Relaxed crystal structures

AlTiN (P-3m1), relaxed in r2SCAN:
{"group": "P-3m1", "cell": {"a": 2.949, "c": 9.332}, "sites": [["Al", "2d", "1/3", "2/3", 0.1267], ["Ti", "2d", "1/3", "2/3", 0.6236], ["N", "1a", 0, 0, 0], ["N", "1b", 0, 0, 0.5]]}

AlTiN (P63/mmc), relaxed in r2SCAN:
{"group": "P6_3/mmc", "cell": {"a": 2.924, "c": 18.51}, "sites": [["Al", "2a", 0, 0, 0], ["Al", "2b", 0, 0, 0.25], ["Ti", "4f", "1/3", "2/3", 0.1295], ["N", "4f", "1/3", "2/3", 0.5612]]}

AlTiN (P3m1), relaxed in r2SCAN:
{"group": "P3m1", "cell": {"a": 3.024, "c": 18.718}, "sites": [["Ti", "1a", 0, 0, 0], ["N", "1b", "1/3", "2/3", 0.0808], ["Al", "1c", "2/3", "1/3", 0.1195], ["N", "1c", "2/3", "1/3", 0.2185], ["Al", "1b", "1/3", "2/3", 0.2547], ["N", "1b", "1/3", "2/3", 0.3536], ["Ti", "1c", "2/3", "1/3", 0.4035], ["Al", "1a", 0, 0, 0.5243], ["Ti", "1c", "2/3", "1/3", 0.644], ["N", "1b", "1/3", "2/3", 0.7048], ["Ti", "1a", 0, 0, 0.7658], ["Al", "1c", "2/3", "1/3", 0.8849]]}

AlTiN (P3m1), relaxed in r2SCAN:
{"group": "P3m1", "cell": {"a": 3.037, "c": 14.258}, "sites": [["Ti", "1a", 0, 0, 0], ["Al", "1b", "1/3", "2/3", 0.1478], ["N", "1b", "1/3", "2/3", 0.2816], ["Al", "1c", "2/3", "1/3", 0.3254], ["N", "1c", "2/3", "1/3", 0.4575], ["Ti", "1b", "1/3", "2/3", 0.5209], ["Al", "1a", 0, 0, 0.6809], ["Ti", "1b", "1/3", "2/3", 0.8376], ["N", "1c", "2/3", "1/3", 0.9187]]}

AlTiN (R3m), relaxed in r2SCAN:
{"group": "R3m", "cell": {"a": 3.02, "c": 42.803}, "sites": [["Ti", "3a", 0, 0, 0], ["Al", "3a", 0, 0, 0.383], ["N", "3a", 0, 0, 0.4266], ["Al", "3a", 0, 0, 0.1095], ["Al", "3a", 0, 0, 0.171], ["Ti", "3a", 0, 0, 0.5568], ["N", "3a", 0, 0, 0.9158], ["Ti", "3a", 0, 0, 0.2783], ["N", "3a", 0, 0, 0.6408]]}

AlTiN (R3m), relaxed in r2SCAN:
{"group": "R3m", "cell": {"a": 3.023, "c": 57.42}, "sites": [["Ti", "3a", 0, 0, 0], ["Al", "3a", 0, 0, 0.7035], ["N", "3a", 0, 0, 0.7363], ["Al", "3a", 0, 0, 0.0809], ["N", "3a", 0, 0, 0.1136], ["Al", "3a", 0, 0, 0.7923], ["Ti", "3a", 0, 0, 0.843], ["N", "3a", 0, 0, 0.1953], ["Ti", "3a", 0, 0, 0.5489], ["Al", "3a", 0, 0, 0.921], ["Ti", "3a", 0, 0, 0.6263], ["N", "3a", 0, 0, 0.3132]]}

AlTiN (R3m), relaxed in r2SCAN:
{"group": "R3m", "cell": {"a": 3.023, "c": 56.617}, "sites": [["Ti", "3a", 0, 0, 0], ["Al", "3a", 0, 0, 0.371], ["N", "3a", 0, 0, 0.4043], ["Al", "3a", 0, 0, 0.0823], ["N", "3a", 0, 0, 0.1155], ["Al", "3a", 0, 0, 0.4613], ["Ti", "3a", 0, 0, 0.8407], ["N", "3a", 0, 0, 0.1936], ["Ti", "3a", 0, 0, 0.5471], ["Al", "3a", 0, 0, 0.9199], ["Ti", "3a", 0, 0, 0.6259], ["N", "3a", 0, 0, 0.3126]]}

AlTiN (P3m1), relaxed in r2SCAN:
{"group": "P3m1", "cell": {"a": 3.025, "c": 120.495}, "sites": [["Ti", "1a", 0, 0, 0], ["Al", "1b", "1/3", "2/3", 0.0175], ["N", "1b", "1/3", "2/3", 0.0332], ["Al", "1a", 0, 0, 0.0384], ["N", "1a", 0, 0, 0.0541], ["Al", "1b", "1/3", "2/3", 0.0594], ["N", "1b", "1/3", "2/3", 0.075], ["Al", "1a", 0, 0, 0.0803], ["N", "1a", 0, 0, 0.096], ["Al", "1b", "1/3", "2/3", 0.1012], ["N", "1b", "1/3", "2/3", 0.1169], ["Al", "1a", 0, 0, 0.1222], ["N", "1a", 0, 0, 0.1379], ["Al", "1b", "1/3", "2/3", 0.1431], ["N", "1b", "1/3", "2/3", 0.1588], ["Al", "1a", 0, 0, 0.1641], ["N", "1a", 0, 0, 0.1798], ["Al", "1b", "1/3", "2/3", 0.185], ["N", "1b", "1/3", "2/3", 0.2007], ["Al", "1a", 0, 0, 0.206], ["N", "1a", 0, 0, 0.2216], ["Al", "1b", "1/3", "2/3", 0.2269], ["N", "1b", "1/3", "2/3", 0.2426], ["Al", "1a", 0, 0, 0.2479], ["N", "1a", 0, 0, 0.2635], ["Al", "1b", "1/3", "2/3", 0.2688], ["N", "1b", "1/3", "2/3", 0.2845], ["Al", "1a", 0, 0, 0.29], ["Ti", "1b", "1/3", "2/3", 0.3094], ["N", "1c", "2/3", "1/3", 0.319], ["Ti", "1a", 0, 0, 0.3284], ["Al", "1b", "1/3", "2/3", 0.3468], ["Ti", "1a", 0, 0, 0.3653], ["N", "1c", "2/3", "1/3", 0.3748], ["Ti", "1b", "1/3", "2/3", 0.3844], ["Al", "1a", 0, 0, 0.4028], ["Ti", "1b", "1/3", "2/3", 0.4213], ["N", "1c", "2/3", "1/3", 0.4308], ["Ti", "1a", 0, 0, 0.4403], ["Al", "1b", "1/3", "2/3", 0.4587], ["Ti", "1a", 0, 0, 0.4772], ["N", "1c", "2/3", "1/3", 0.4867], ["Ti", "1b", "1/3", "2/3", 0.4963], ["Al", "1a", 0, 0, 0.5147], ["Ti", "1b", "1/3", "2/3", 0.5332], ["N", "1c", "2/3", "1/3", 0.5427], ["Ti", "1a", 0, 0, 0.5522], ["Al", "1b", "1/3", "2/3", 0.5707], ["Ti", "1a", 0, 0, 0.5891], ["N", "1c", "2/3", "1/3", 0.5986], ["Ti", "1b", "1/3", "2/3", 0.6082], ["Al", "1a", 0, 0, 0.6266], ["Ti", "1b", "1/3", "2/3", 0.6451], ["N", "1c", "2/3", "1/3", 0.6546], ["Ti", "1a", 0, 0, 0.6641], ["Al", "1b", "1/3", "2/3", 0.6826], ["Ti", "1a", 0, 0, 0.701], ["N", "1c", "2/3", "1/3", 0.7105], ["Ti", "1b", "1/3", "2/3", 0.7201], ["Al", "1a", 0, 0, 0.7385], ["Ti", "1b", "1/3", "2/3", 0.757], ["N", "1c", "2/3", "1/3", 0.7665], ["Ti", "1a", 0, 0, 0.776], ["Al", "1b", "1/3", "2/3", 0.7945], ["Ti", "1a", 0, 0, 0.8129], ["N", "1c", "2/3", "1/3", 0.8224], ["Ti", "1b", "1/3", "2/3", 0.832], ["Al", "1a", 0, 0, 0.8504], ["Ti", "1b", "1/3", "2/3", 0.8689], ["N", "1c", "2/3", "1/3", 0.8784], ["Ti", "1a", 0, 0, 0.8879], ["Al", "1b", "1/3", "2/3", 0.9064], ["Ti", "1a", 0, 0, 0.9248], ["N", "1c", "2/3", "1/3", 0.9343], ["Ti", "1b", "1/3", "2/3", 0.9439], ["Al", "1a", 0, 0, 0.9623], ["Ti", "1b", "1/3", "2/3", 0.9807], ["N", "1c", "2/3", "1/3", 0.9903]]}

AlTiN (P4/nmm), relaxed in r2SCAN:
{"group": "P4/nmm", "origin": 2, "cell": {"a": 2.984, "c": 7.941}, "sites": [["N", "2c", 0.25, 0.25, 0.1357], ["Ti", "2c", 0.25, 0.25, 0.8753], ["Al", "2c", 0.25, 0.25, 0.3877]]}

AlTiN (I41md), relaxed in r2SCAN:
{"group": "I4_1md", "cell": {"a": 4.076, "c": 8.533}, "sites": [["N", "4a", 0, 0, 0], ["Ti", "4a", 0, 0, 0.2449], ["Al", "4a", 0, 0, 0.7491]]}

AlTiN (R-3m), relaxed in r2SCAN:
{"group": "R-3m", "cell": {"a": 2.925, "c": 55.414}, "sites": [["N", "3a", 0, 0, 0], ["Al", "6c", 0, 0, 0.6877], ["N", "6c", 0, 0, 0.3748], ["Ti", "6c", 0, 0, 0.0645], ["Al", "6c", 0, 0, 0.771], ["Ti", "6c", 0, 0, 0.1454], ["N", "3b", 0, 0, 0.5]]}

AlTiN (P3m1), relaxed in r2SCAN:
{"group": "P3m1", "cell": {"a": 3.008, "c": 37.259}, "sites": [["Al", "1a", 0, 0, 0], ["Al", "1a", 0, 0, 0.1359], ["Al", "1a", 0, 0, 0.3277], ["Al", "1b", "1/3", "2/3", 0.0679], ["Al", "1b", "1/3", "2/3", 0.2048], ["Al", "1b", "1/3", "2/3", 0.821], ["Al", "1c", "2/3", "1/3", 0.2701], ["Al", "1c", "2/3", "1/3", 0.5087], ["Ti", "1a", 0, 0, 0.4489], ["Ti", "1a", 0, 0, 0.5686], ["Ti", "1a", 0, 0, 0.7611], ["Ti", "1a", 0, 0, 0.8808], ["Ti", "1b", "1/3", "2/3", 0.6984], ["Ti", "1b", "1/3", "2/3", 0.9434], ["Ti", "1c", "2/3", "1/3", 0.3863], ["Ti", "1c", "2/3", "1/3", 0.6313], ["N", "1a", 0, 0, 0.0509], ["N", "1a", 0, 0, 0.1865], ["N", "1a", 0, 0, 0.6649], ["N", "1b", "1/3", "2/3", 0.1186], ["N", "1b", "1/3", "2/3", 0.4179], ["N", "1b", "1/3", "2/3", 0.5991], ["N", "1c", "2/3", "1/3", 0.7306], ["N", "1c", "2/3", "1/3", 0.9121]]}
